Relaxed structures: Fd-3m Si(110) on P-421m BaSe3(100)

6 cells of Si(110) on 4 of BaSe3(100), with [1-10] along [010]; the film is strained by +3.8% and −4.9% in the plane and −0.3% along its normal. The learned potential PET-MAD placed the film on the substrate, for up to three pairs of terminations. DFT then relaxed up to 6 Å on each side of the interface, with the rest of the substrate held and the rest of the film rigid, and the same atoms of each slab alone.

The interface (Ba28H12Se84Si144), relaxed in r2SCAN+rVV10:
268
Lattice="0 7.3075 0 -16.9144 0 0 0 0 64" pbc="T T F"
Se -14.807 2.006 7.605
Se -10.578 2.006 7.605
Se -6.35 2.006 7.605
Se -2.121 2.006 7.605
Se -16.136 3.45 8.903
Se -11.907 3.45 8.903
Se -7.679 3.45 8.903
Se -3.45 3.45 8.903
Ba -16.892 0.088 9.307
Ba -12.663 0.088 9.307
Ba -8.434 0.088 9.307
Ba -4.206 0.088 9.307
Se -14.834 4.957 10.299
Se -10.606 4.957 10.299
Se -6.377 4.957 10.299
Se -2.148 4.957 10.299
Se -14.741 1.46 11.385
Se -10.513 1.46 11.385
Se -6.284 1.46 11.385
Se -2.055 1.46 11.385
Ba -16.898 3.712 12.7
Ba -12.669 3.712 12.7
Ba -8.441 3.712 12.7
Ba -4.212 3.712 12.7
Se -13.419 0.042 12.782
Se -9.19 0.042 12.782
Se -4.962 0.042 12.782
Se -0.733 0.042 12.782
Se -14.742 5.91 14.126
Se -10.513 5.91 14.126
Se -6.285 5.91 14.126
Se -2.056 5.91 14.126
Se -14.858 2.256 14.985
Se -10.63 2.256 14.985
Se -6.401 2.256 14.985
Se -2.172 2.256 14.985
Ba -12.686 0 16.383
Ba -8.457 0 16.383
Ba -4.229 0 16.383
Ba 0 0 16.383
Se -16.19 3.654 16.383
Se -11.961 3.654 16.383
Se -7.733 3.654 16.383
Se -3.504 3.654 16.383
Se -14.858 5.051 17.78
Se -10.63 5.051 17.78
Se -6.401 5.051 17.78
Se -2.172 5.051 17.78
Se -14.742 1.397 18.639
Se -10.513 1.397 18.639
Se -6.285 1.397 18.639
Se -2.056 1.397 18.639
Se -13.41 0 20.037
Se -9.182 0 20.037
Se -4.953 0 20.037
Se -0.724 0 20.037
Ba -12.686 3.654 20.037
Ba -8.457 3.654 20.037
Ba -4.229 3.654 20.037
Ba 0 3.654 20.037
Se -14.742 5.91 21.434
Se -10.513 5.91 21.434
Se -6.285 5.91 21.434
Se -2.056 5.91 21.434
Se -14.858 2.256 22.293
Se -10.63 2.256 22.293
Se -6.401 2.256 22.293
Se -2.172 2.256 22.293
Ba -12.686 0 23.69
Ba -8.457 0 23.69
Ba -4.229 0 23.69
Ba 0 0 23.69
Se -16.19 3.654 23.69
Se -11.961 3.654 23.69
Se -7.733 3.654 23.69
Se -3.504 3.654 23.69
Se -14.858 5.051 25.088
Se -10.63 5.051 25.088
Se -6.401 5.051 25.088
Se -2.172 5.051 25.088
Se -14.742 1.397 25.947
Se -10.513 1.397 25.947
Se -6.285 1.397 25.947
Se -2.056 1.397 25.947
Ba -4.249 3.707 27.246
Ba -12.663 3.617 27.315
Ba -0.007 3.619 27.333
Se -13.458 7.249 27.34
Se -9.191 7.256 27.289
Se -4.956 7.28 27.31
Se -0.728 7.293 27.316
Ba -8.445 3.604 27.372
Se -14.75 5.777 28.739
Se -10.483 5.845 28.72
Se -2.063 5.896 28.721
Se -6.322 5.928 28.76
Se -2.296 2.311 29.504
Se -6.091 2.44 29.584
Se -11.166 2.242 29.878
Se -14.668 2.533 30.448
Ba -8.463 0.503 30.575
Se -7.849 3.662 30.555
Ba -0.007 0.109 30.75
Ba -4.22 0.154 30.869
Se -3.663 3.609 30.943
Ba -12.676 7.028 30.949
Se -16.627 3.165 31.632
Se -10.882 3.971 31.735
Se -2.319 5.325 32.26
Se -6.265 5.514 32.495
Se -10.037 6.409 32.83
Se -14.96 5.811 32.937
Si -1.456 1.057 33.813
Si -13.114 1.516 33.805
Si -7.315 1.42 33.913
Si -11.745 3.397 33.914
Si -0.032 2.892 34.028
Si -1.326 4.814 34.279
Si -16.767 6.624 34.335
Si -11.59 7.136 34.343
Si -13.061 5.32 34.36
Si -5.81 6.995 34.371
Si -5.96 3.089 34.666
Si -7.039 5.112 34.681
Si -10.187 3.279 35.843
Si -2.644 1.214 35.926
Si -8.6 1.527 35.948
Si -14.078 1.385 35.975
Si -4.126 3.026 36.042
Si -15.61 3.119 36.006
Si -2.853 4.95 36.059
Si -8.829 5.122 36.094
Si -4.217 6.83 36.055
Si -10.101 7.047 36.13
Si -14.265 4.992 36.279
Si -15.544 6.895 36.257
Si -7.213 1.395 37.899
Si -11.341 3.19 37.928
Si -5.709 3.176 37.91
Si -0.064 3.165 37.942
Si -7.192 5.026 37.897
Si -5.725 6.868 37.916
Si -12.832 1.419 37.969
Si -1.521 1.37 37.978
Si -12.753 5.013 38.038
Si -1.497 4.996 37.982
Si -11.406 6.914 38.043
Si -0.111 6.864 38.038
Si -14.18 1.376 39.881
Si -8.541 1.376 39.881
Si -2.903 1.376 39.881
Si -15.621 3.202 39.881
Si -9.983 3.202 39.881
Si -4.345 3.202 39.881
Si -14.18 5.029 39.881
Si -8.541 5.029 39.881
Si -2.903 5.029 39.881
Si -15.621 6.856 39.881
Si -9.983 6.856 39.881
Si -4.345 6.856 39.881
Si -12.802 1.375 41.795
Si -7.164 1.375 41.795
Si -1.526 1.375 41.795
Si -11.361 3.203 41.795
Si -5.722 3.203 41.795
Si -0.084 3.203 41.795
Si -12.802 5.029 41.795
Si -7.164 5.029 41.795
Si -1.526 5.029 41.795
Si -11.361 6.856 41.795
Si -5.722 6.856 41.795
Si -0.084 6.856 41.795
Si -14.18 1.376 43.709
Si -8.541 1.376 43.709
Si -2.903 1.376 43.709
Si -15.621 3.202 43.709
Si -9.983 3.202 43.709
Si -4.345 3.202 43.709
Si -14.18 5.029 43.709
Si -8.541 5.029 43.709
Si -2.903 5.029 43.709
Si -15.621 6.856 43.709
Si -9.983 6.856 43.709
Si -4.345 6.856 43.709
Si -12.802 1.375 45.623
Si -7.164 1.375 45.623
Si -1.526 1.375 45.623
Si -11.361 3.203 45.623
Si -5.722 3.203 45.623
Si -0.084 3.203 45.623
Si -12.802 5.029 45.623
Si -7.164 5.029 45.623
Si -1.526 5.029 45.623
Si -11.361 6.856 45.623
Si -5.722 6.856 45.623
Si -0.084 6.856 45.623
Si -14.18 1.376 47.537
Si -8.541 1.376 47.537
Si -2.903 1.376 47.537
Si -15.621 3.202 47.537
Si -9.983 3.202 47.537
Si -4.345 3.202 47.537
Si -14.18 5.029 47.537
Si -8.541 5.029 47.537
Si -2.903 5.029 47.537
Si -15.621 6.856 47.537
Si -9.983 6.856 47.537
Si -4.345 6.856 47.537
Si -12.802 1.375 49.451
Si -7.164 1.375 49.451
Si -1.526 1.375 49.451
Si -11.361 3.203 49.451
Si -5.722 3.203 49.451
Si -0.084 3.203 49.451
Si -12.802 5.029 49.451
Si -7.164 5.029 49.451
Si -1.526 5.029 49.451
Si -11.361 6.856 49.451
Si -5.722 6.856 49.451
Si -0.084 6.856 49.451
Si -14.181 1.379 51.357
Si -8.543 1.379 51.357
Si -2.905 1.379 51.357
Si -15.619 3.205 51.358
Si -9.981 3.205 51.358
Si -4.343 3.205 51.358
Si -14.181 5.032 51.357
Si -8.543 5.032 51.357
Si -2.905 5.032 51.357
Si -15.619 6.859 51.358
Si -9.981 6.859 51.358
Si -4.343 6.859 51.358
Si -12.799 1.381 53.262
Si -7.16 1.381 53.262
Si -1.522 1.381 53.262
Si -11.365 3.207 53.263
Si -5.726 3.207 53.263
Si -0.088 3.207 53.263
Si -12.799 5.035 53.262
Si -7.16 5.035 53.262
Si -1.522 5.035 53.262
Si -11.365 6.861 53.263
Si -5.726 6.861 53.263
Si -0.088 6.861 53.263
Si -14.197 1.385 55.142
Si -8.559 1.385 55.142
Si -2.921 1.385 55.142
Si -15.607 3.212 55.143
Si -9.969 3.212 55.143
Si -4.33 3.212 55.143
Si -14.197 5.038 55.142
Si -8.559 5.038 55.142
Si -2.921 5.038 55.142
Si -15.607 6.865 55.143
Si -9.969 6.865 55.143
Si -4.33 6.865 55.143
H -13.372 1.387 56.389
H -7.734 1.387 56.389
H -2.096 1.387 56.389
H -16.431 3.212 56.389
H -10.793 3.212 56.389
H -5.155 3.212 56.389
H -13.372 5.041 56.389
H -7.734 5.041 56.389
H -2.096 5.041 56.389
H -16.431 6.866 56.389
H -10.793 6.866 56.389
H -5.155 6.866 56.389

The strained slab of Fd-3m Si(110) alone (H12Si144), relaxed in r2SCAN+rVV10:
156
Lattice="0 7.3075 0 -16.9144 0 0 0 0 35.84" pbc="T T F"
Si -12.958 1.339 6.707
Si -7.32 1.339 6.707
Si -1.682 1.339 6.707
Si -12.958 4.993 6.707
Si -7.32 4.993 6.707
Si -1.682 4.993 6.707
Si -11.778 3.166 7.432
Si -6.14 3.166 7.433
Si -0.501 3.166 7.433
Si -11.778 6.82 7.432
Si -6.14 6.819 7.433
Si -0.502 6.819 7.433
Si -14.156 1.34 8.763
Si -8.518 1.34 8.763
Si -2.88 1.34 8.762
Si -15.578 3.166 8.82
Si -9.94 3.166 8.82
Si -4.302 3.166 8.82
Si -14.156 4.993 8.763
Si -8.518 4.994 8.763
Si -2.88 4.993 8.762
Si -15.578 6.82 8.82
Si -9.94 6.82 8.82
Si -4.302 6.82 8.82
Si -12.823 1.34 10.711
Si -7.185 1.34 10.711
Si -1.547 1.34 10.711
Si -11.377 3.167 10.727
Si -5.739 3.167 10.726
Si -0.101 3.167 10.726
Si -12.824 4.994 10.711
Si -7.185 4.994 10.711
Si -1.547 4.994 10.711
Si -11.377 6.821 10.727
Si -5.739 6.821 10.726
Si -0.101 6.821 10.726
Si -14.187 1.341 12.64
Si -8.549 1.341 12.64
Si -2.911 1.341 12.64
Si -15.629 3.168 12.64
Si -9.991 3.168 12.64
Si -4.353 3.168 12.64
Si -14.187 4.995 12.64
Si -8.549 4.995 12.64
Si -2.911 4.995 12.64
Si -15.629 6.821 12.64
Si -9.991 6.821 12.64
Si -4.353 6.821 12.64
Si -12.81 1.341 14.554
Si -7.172 1.341 14.554
Si -1.533 1.341 14.554
Si -11.368 3.168 14.554
Si -5.73 3.168 14.554
Si -0.091 3.168 14.554
Si -12.81 4.995 14.554
Si -7.172 4.995 14.554
Si -1.533 4.995 14.554
Si -11.368 6.822 14.554
Si -5.73 6.822 14.554
Si -0.091 6.822 14.554
Si -14.187 1.341 16.468
Si -8.549 1.341 16.468
Si -2.911 1.341 16.468
Si -15.629 3.168 16.468
Si -9.991 3.168 16.468
Si -4.353 3.168 16.468
Si -14.187 4.995 16.468
Si -8.549 4.995 16.468
Si -2.911 4.995 16.468
Si -15.629 6.821 16.468
Si -9.991 6.821 16.468
Si -4.353 6.821 16.468
Si -12.81 1.341 18.382
Si -7.172 1.341 18.382
Si -1.533 1.341 18.382
Si -11.368 3.168 18.382
Si -5.73 3.168 18.382
Si -0.091 3.168 18.382
Si -12.81 4.995 18.382
Si -7.172 4.995 18.382
Si -1.533 4.995 18.382
Si -11.368 6.822 18.382
Si -5.73 6.822 18.382
Si -0.091 6.822 18.382
Si -14.187 1.341 20.296
Si -8.549 1.341 20.296
Si -2.911 1.341 20.296
Si -15.629 3.168 20.296
Si -9.991 3.168 20.296
Si -4.353 3.168 20.296
Si -14.187 4.995 20.296
Si -8.549 4.995 20.296
Si -2.911 4.995 20.296
Si -15.629 6.821 20.296
Si -9.991 6.821 20.296
Si -4.353 6.821 20.296
Si -12.81 1.341 22.21
Si -7.172 1.341 22.21
Si -1.533 1.341 22.21
Si -11.368 3.168 22.21
Si -5.73 3.168 22.21
Si -0.091 3.168 22.21
Si -12.81 4.995 22.21
Si -7.172 4.995 22.21
Si -1.533 4.995 22.21
Si -11.368 6.822 22.21
Si -5.73 6.822 22.21
Si -0.091 6.822 22.21
Si -14.188 1.344 24.116
Si -8.55 1.344 24.116
Si -2.912 1.344 24.116
Si -15.626 3.171 24.117
Si -9.988 3.171 24.117
Si -4.35 3.171 24.117
Si -14.188 4.998 24.116
Si -8.55 4.998 24.116
Si -2.912 4.998 24.116
Si -15.626 6.824 24.117
Si -9.988 6.824 24.117
Si -4.35 6.824 24.117
Si -12.806 1.347 26.021
Si -7.168 1.347 26.021
Si -1.53 1.347 26.021
Si -11.372 3.172 26.022
Si -5.734 3.172 26.022
Si -0.096 3.172 26.022
Si -12.806 5 26.021
Si -7.168 5 26.021
Si -1.53 5 26.021
Si -11.372 6.826 26.022
Si -5.734 6.826 26.022
Si -0.096 6.826 26.022
Si -14.205 1.35 27.901
Si -8.566 1.35 27.901
Si -2.928 1.35 27.901
Si -15.614 3.177 27.902
Si -9.976 3.177 27.902
Si -4.338 3.177 27.902
Si -14.205 5.004 27.901
Si -8.566 5.004 27.901
Si -2.928 5.004 27.901
Si -15.614 6.831 27.902
Si -9.976 6.831 27.902
Si -4.338 6.831 27.902
H -13.379 1.353 29.148
H -7.741 1.353 29.148
H -2.103 1.353 29.148
H -16.439 3.178 29.149
H -10.801 3.178 29.149
H -5.162 3.178 29.149
H -13.379 5.007 29.148
H -7.741 5.007 29.148
H -2.103 5.007 29.148
H -16.439 6.831 29.149
H -10.801 6.831 29.149
H -5.162 6.831 29.149
